Relaxed structures from a DFT study of CH4 adsorbed on Ru(10-11)

They can include metastable forms and reference structures, such as a clean host or a free molecule. Learned potentials proposed many of the starting structures, and made any amorphous part.

A slab (CH4Ru56), relaxed in rev-vdW-DF2 with the first 28 atoms held:
61
Lattice="9.7555 0 0 -4.8777 9.4871 0 0 0 25" pbc="T T F"
Ru 3.493 0 6
Ru 8.371 1.355 6
Ru 3.493 2.711 6
Ru -1.385 4.066 6
Ru 3.493 5.421 6
Ru -1.385 6.777 6
Ru 3.493 8.132 6
Ru 0.866 0 6.343
Ru 5.743 1.355 6.343
Ru 0.866 2.711 6.343
Ru 5.744 4.066 6.343
Ru 0.866 5.421 6.343
Ru 5.744 6.777 6.343
Ru 0.866 8.132 6.343
Ru 7.241 0 8.058
Ru 2.363 1.355 8.058
Ru 7.241 2.711 8.058
Ru 2.363 4.066 8.058
Ru -2.515 5.421 8.058
Ru 2.363 6.777 8.058
Ru -2.515 8.132 8.058
Ru 4.614 0 8.401
Ru -0.264 1.355 8.401
Ru 4.614 2.711 8.401
Ru -0.264 4.066 8.401
Ru 4.614 5.421 8.401
Ru -0.264 6.777 8.401
Ru 4.614 8.132 8.401
Ru 1.226 0.009 10.153
Ru 6.102 1.363 10.152
Ru 1.225 2.719 10.153
Ru 6.103 4.076 10.152
Ru 1.224 5.431 10.152
Ru 6.104 6.785 10.154
Ru 1.231 8.142 10.163
Ru 8.352 0.005 10.491
Ru 3.477 1.363 10.485
Ru 8.354 2.715 10.486
Ru 3.476 4.074 10.487
Ru -1.4 5.425 10.486
Ru 3.474 6.782 10.491
Ru -1.395 8.138 10.487
Ru 5.009 0.012 12.146
Ru 0.136 1.36 12.147
Ru 5.011 2.72 12.146
Ru 0.133 4.071 12.146
Ru 5.014 5.43 12.149
Ru 0.131 6.779 12.144
Ru 5.024 8.138 12.139
Ru 2.348 0.009 12.431
Ru 7.22 1.375 12.426
Ru 2.345 2.716 12.43
Ru 7.223 4.076 12.43
Ru 2.342 5.416 12.426
Ru -2.529 6.782 12.431
Ru 2.357 8.14 12.463
H 1.931 7.858 14.642
H 3.571 8.633 14.93
C 2.679 8.196 15.398
H 2.967 7.314 15.982
H 2.185 8.948 16.025

A slab (CH4Ru56), relaxed in rev-vdW-DF2 with the first 28 atoms held:
61
Lattice="9.7555 0 0 -4.8777 9.4871 0 0 0 25" pbc="T T F"
Ru 3.493 0 6
Ru 8.371 1.355 6
Ru 3.493 2.711 6
Ru -1.385 4.066 6
Ru 3.493 5.421 6
Ru -1.385 6.777 6
Ru 3.493 8.132 6
Ru 0.866 0 6.343
Ru 5.743 1.355 6.343
Ru 0.866 2.711 6.343
Ru 5.744 4.066 6.343
Ru 0.866 5.421 6.343
Ru 5.744 6.777 6.343
Ru 0.866 8.132 6.343
Ru 7.241 0 8.058
Ru 2.363 1.355 8.058
Ru 7.241 2.711 8.058
Ru 2.363 4.066 8.058
Ru -2.515 5.421 8.058
Ru 2.363 6.777 8.058
Ru -2.515 8.132 8.058
Ru 4.614 0 8.401
Ru -0.264 1.355 8.401
Ru 4.614 2.711 8.401
Ru -0.264 4.066 8.401
Ru 4.614 5.421 8.401
Ru -0.264 6.777 8.401
Ru 4.614 8.132 8.401
Ru 1.225 0.01 10.152
Ru 6.102 1.366 10.152
Ru 1.227 2.719 10.154
Ru 6.11 4.075 10.163
Ru 1.226 5.43 10.153
Ru 6.102 6.784 10.152
Ru 1.225 8.14 10.153
Ru 8.354 0.008 10.487
Ru 3.478 1.359 10.486
Ru 8.352 2.716 10.491
Ru 3.483 4.072 10.487
Ru -1.403 5.427 10.491
Ru 3.477 6.784 10.485
Ru -1.402 8.136 10.486
Ru 5.011 0.005 12.146
Ru 0.135 1.364 12.148
Ru 5.008 2.713 12.144
Ru 0.148 4.072 12.139
Ru 5.008 5.434 12.145
Ru 0.136 6.782 12.148
Ru 5.011 8.141 12.146
Ru 2.345 0.01 12.429
Ru 7.219 1.35 12.426
Ru 2.349 2.716 12.431
Ru 2.349 5.431 12.431
Ru -2.536 6.796 12.426
Ru 2.345 8.137 12.43
Ru 7.237 4.074 12.465
H -1.701 4.09 14.534
H 6.283 4.046 15.032
C 7.325 4.07 15.379
H 7.538 3.167 15.963
H -2.261 4.978 15.969

A slab (CH4Ru56), relaxed in rev-vdW-DF2 with the first 28 atoms held:
61
Lattice="9.7555 0 0 -4.8777 9.4871 0 0 0 25" pbc="T T F"
Ru 3.493 0 6
Ru 8.371 1.355 6
Ru 3.493 2.711 6
Ru -1.385 4.066 6
Ru 3.493 5.421 6
Ru -1.385 6.777 6
Ru 3.493 8.132 6
Ru 0.866 0 6.343
Ru 5.743 1.355 6.343
Ru 0.866 2.711 6.343
Ru 5.744 4.066 6.343
Ru 0.866 5.421 6.343
Ru 5.744 6.777 6.343
Ru 0.866 8.132 6.343
Ru 7.241 0 8.058
Ru 2.363 1.355 8.058
Ru 7.241 2.711 8.058
Ru 2.363 4.066 8.058
Ru -2.515 5.421 8.058
Ru 2.363 6.777 8.058
Ru -2.515 8.132 8.058
Ru 4.614 0 8.401
Ru -0.264 1.355 8.401
Ru 4.614 2.711 8.401
Ru -0.264 4.066 8.401
Ru 4.614 5.421 8.401
Ru -0.264 6.777 8.401
Ru 4.614 8.132 8.401
Ru 1.233 0.009 10.163
Ru 6.104 1.365 10.153
Ru 1.225 2.718 10.152
Ru 6.103 4.074 10.153
Ru 1.225 5.432 10.152
Ru 6.102 6.787 10.152
Ru 1.227 8.14 10.154
Ru 8.361 0.006 10.487
Ru 3.474 1.361 10.491
Ru 8.355 2.718 10.485
Ru 3.476 4.07 10.486
Ru -1.401 5.429 10.487
Ru 3.478 6.781 10.486
Ru -1.404 8.138 10.492
Ru 5.026 0.006 12.139
Ru 0.13 1.368 12.144
Ru 5.014 2.716 12.148
Ru 0.133 4.075 12.146
Ru 5.011 5.426 12.146
Ru 0.135 6.785 12.148
Ru 5.008 8.134 12.144
Ru 7.226 1.365 12.431
Ru 2.341 2.731 12.426
Ru 7.223 4.072 12.43
Ru 2.345 5.431 12.429
Ru -2.536 6.771 12.426
Ru 2.349 8.137 12.431
Ru 2.36 0.008 12.466
H -1.695 9.478 14.529
H 1.409 0.073 15.019
C 2.449 0.037 15.37
H 2.676 0.945 15.941
H -2.277 8.622 15.975

A slab (CH4Ru56), relaxed in rev-vdW-DF2 with the first 28 atoms held:
61
Lattice="9.7555 0 0 -4.8777 9.4871 0 0 0 25" pbc="T T F"
Ru 3.493 0 6
Ru 8.371 1.355 6
Ru 3.493 2.711 6
Ru -1.385 4.066 6
Ru 3.493 5.421 6
Ru -1.385 6.777 6
Ru 3.493 8.132 6
Ru 0.866 0 6.343
Ru 5.743 1.355 6.343
Ru 0.866 2.711 6.343
Ru 5.744 4.066 6.343
Ru 0.866 5.421 6.343
Ru 5.744 6.777 6.343
Ru 0.866 8.132 6.343
Ru 7.241 0 8.058
Ru 2.363 1.355 8.058
Ru 7.241 2.711 8.058
Ru 2.363 4.066 8.058
Ru -2.515 5.421 8.058
Ru 2.363 6.777 8.058
Ru -2.515 8.132 8.058
Ru 4.614 0 8.401
Ru -0.264 1.355 8.401
Ru 4.614 2.711 8.401
Ru -0.264 4.066 8.401
Ru 4.614 5.421 8.401
Ru -0.264 6.777 8.401
Ru 4.614 8.132 8.401
Ru 1.233 0.009 10.163
Ru 6.104 1.365 10.153
Ru 1.225 2.718 10.152
Ru 6.103 4.074 10.153
Ru 1.225 5.431 10.152
Ru 6.102 6.787 10.152
Ru 1.227 8.14 10.154
Ru 8.361 0.006 10.487
Ru 3.474 1.361 10.491
Ru 8.355 2.718 10.485
Ru 3.476 4.07 10.486
Ru -1.401 5.429 10.487
Ru 3.478 6.781 10.486
Ru -1.403 8.138 10.491
Ru 5.026 0.006 12.139
Ru 0.131 1.368 12.144
Ru 5.014 2.716 12.148
Ru 0.133 4.075 12.146
Ru 5.011 5.426 12.146
Ru 0.135 6.785 12.148
Ru 5.009 8.134 12.144
Ru 7.226 1.365 12.431
Ru 2.341 2.731 12.426
Ru 7.223 4.071 12.43
Ru 2.345 5.431 12.429
Ru -2.536 6.771 12.426
Ru 2.349 8.137 12.431
Ru 2.36 0.007 12.466
H -1.683 9.472 14.527
H 1.424 0.052 15.026
C 2.465 0.016 15.372
H 2.691 0.918 15.954
H -2.253 8.594 15.964

A slab (CH4Ru56), relaxed in rev-vdW-DF2 with the first 28 atoms held:
61
Lattice="9.7555 0 0 -4.8777 9.4871 0 0 0 25" pbc="T T F"
Ru 3.493 0 6
Ru 8.371 1.355 6
Ru 3.493 2.711 6
Ru -1.385 4.066 6
Ru 3.493 5.421 6
Ru -1.385 6.777 6
Ru 3.493 8.132 6
Ru 0.866 0 6.343
Ru 5.743 1.355 6.343
Ru 0.866 2.711 6.343
Ru 5.744 4.066 6.343
Ru 0.866 5.421 6.343
Ru 5.744 6.777 6.343
Ru 0.866 8.132 6.343
Ru 7.241 0 8.058
Ru 2.363 1.355 8.058
Ru 7.241 2.711 8.058
Ru 2.363 4.066 8.058
Ru -2.515 5.421 8.058
Ru 2.363 6.777 8.058
Ru -2.515 8.132 8.058
Ru 4.614 0 8.401
Ru -0.264 1.355 8.401
Ru 4.614 2.711 8.401
Ru -0.264 4.066 8.401
Ru 4.614 5.421 8.401
Ru -0.264 6.777 8.401
Ru 4.614 8.132 8.401
Ru 1.224 0.008 10.152
Ru 6.103 1.363 10.153
Ru 1.225 2.721 10.152
Ru 6.102 4.076 10.152
Ru 1.226 5.43 10.154
Ru 6.109 6.786 10.163
Ru 1.226 8.141 10.153
Ru 8.355 0.008 10.485
Ru 3.476 1.359 10.487
Ru 8.354 2.718 10.487
Ru 3.478 4.071 10.486
Ru -1.404 5.428 10.492
Ru 3.483 6.782 10.487
Ru -1.403 8.138 10.491
Ru 5.015 0.004 12.148
Ru 0.133 1.364 12.146
Ru 5.01 2.715 12.146
Ru 0.135 4.075 12.148
Ru 5.009 5.424 12.145
Ru 0.146 6.784 12.139
Ru 5.008 8.144 12.144
Ru 2.342 0.021 12.426
Ru 7.223 1.361 12.43
Ru 2.345 2.72 12.429
Ru 7.22 4.061 12.426
Ru 2.349 5.427 12.431
Ru 2.349 8.141 12.431
Ru -2.521 6.783 12.464
H -2.988 7.059 14.637
H -1.322 6.334 14.914
C -2.224 6.744 15.387
H -2.691 5.977 16.017
H -1.958 7.634 15.97
